Relaxed structures: P-3m1 CaI2(0001) on P-3m1 CaCd2Sb2(0001)

1 cell of CaI2(0001) on 1 of CaCd2Sb2(0001), with [2-1-10] along [11-20]; the film is strained by +4.3% and +4.3% in the plane and −3.9% along its normal. The learned potential PET-MAD placed the film on the substrate, for up to three pairs of terminations. DFT then relaxed up to 6 Å on each side of the interface, with the rest of the substrate held and the rest of the film rigid, and the same atoms of each slab alone.

The interface (6 Ca, 6 Cd, 6 I and 6 Sb atoms), relaxed in r2SCAN+rVV10:
24
Lattice="4.6658 0 0 -2.3329 4.0407 0 0 0 53.76" pbc="T T F"
Cd 2.331 1.348 6.814
Sb -0.002 2.697 7.357
Ca 0.001 0 9.321
Sb 2.333 1.347 11.092
Cd 0 2.694 12.106
Cd 2.333 1.347 14.07
Sb 0 2.694 15.084
Ca 0 0 16.877
Sb 2.333 1.347 18.671
Cd 0 2.694 19.685
Cd 2.333 1.347 21.649
Sb 0.005 2.691 22.648
Ca 4.665 0 24.434
Sb 2.326 1.349 26.351
Cd -0.003 2.694 26.939
I -0.019 2.682 30.277
Ca 2.314 4.028 31.937
I 2.314 1.335 33.61
I -0.014 2.682 36.956
Ca 2.32 4.029 38.65
I 2.319 1.335 40.341
I -0.024 2.681 43.681
Ca 2.311 4.026 45.37
I 2.313 1.334 47.041

The strained slab of P-3m1 CaI2(0001) alone (3 Ca and 6 I atoms), relaxed in r2SCAN+rVV10:
9
Lattice="4.6658 0 0 -2.3329 4.0407 0 0 0 30.24" pbc="T T F"
I -0.009 2.683 6.73
Ca 2.324 4.028 8.41
I 2.324 1.334 10.097
I -0.011 2.681 13.424
Ca 2.323 4.027 15.118
I 2.323 1.334 16.809
I -0.021 2.68 20.149
Ca 2.314 4.025 21.838
I 2.316 1.333 23.51
